Relaxed crystal structures

Ca2SiO4 (C2/m), relaxed in r2SCAN:
{"group": "C2/m", "cell": {"a": 6.927, "b": 7.472, "c": 7.572, "beta": 107.16}, "sites": [["Ca", "4e", 0.25, 0.25, 0], ["Ca", "4i", 0.6134, 0, 0.3329], ["Si", "4i", 0.0518, 0, 0.2493], ["O", "2a", 0, 0, 0], ["O", "2b", 0, 0.5, 0], ["O", "4i", 0.2889, 0, 0.34], ["O", "8j", -0.0608, 0.1783, 0.2805]]}

Ca2SiO4 (Cm), relaxed in r2SCAN:
{"group": "Cm", "cell": {"a": 5.75, "b": 12.605, "c": 5.167, "beta": 97.15}, "sites": [["Ca", "2a", 0, 0, 0], ["Ca", "2a", 0.4014, 0, 0.5563], ["Ca", "4b", 0.4032, 0.3242, 0.5451], ["Si", "4b", 0.4827, 0.1268, 0.0314], ["O", "2a", 0.0025, 0, 0.4383], ["O", "2a", 0.422, 0, 0.1179], ["O", "4b", 0.0238, 0.3164, 0.3113], ["O", "4b", 0.2037, 0.3852, 0.871], ["O", "4b", 0.2524, 0.1509, 0.8252]]}
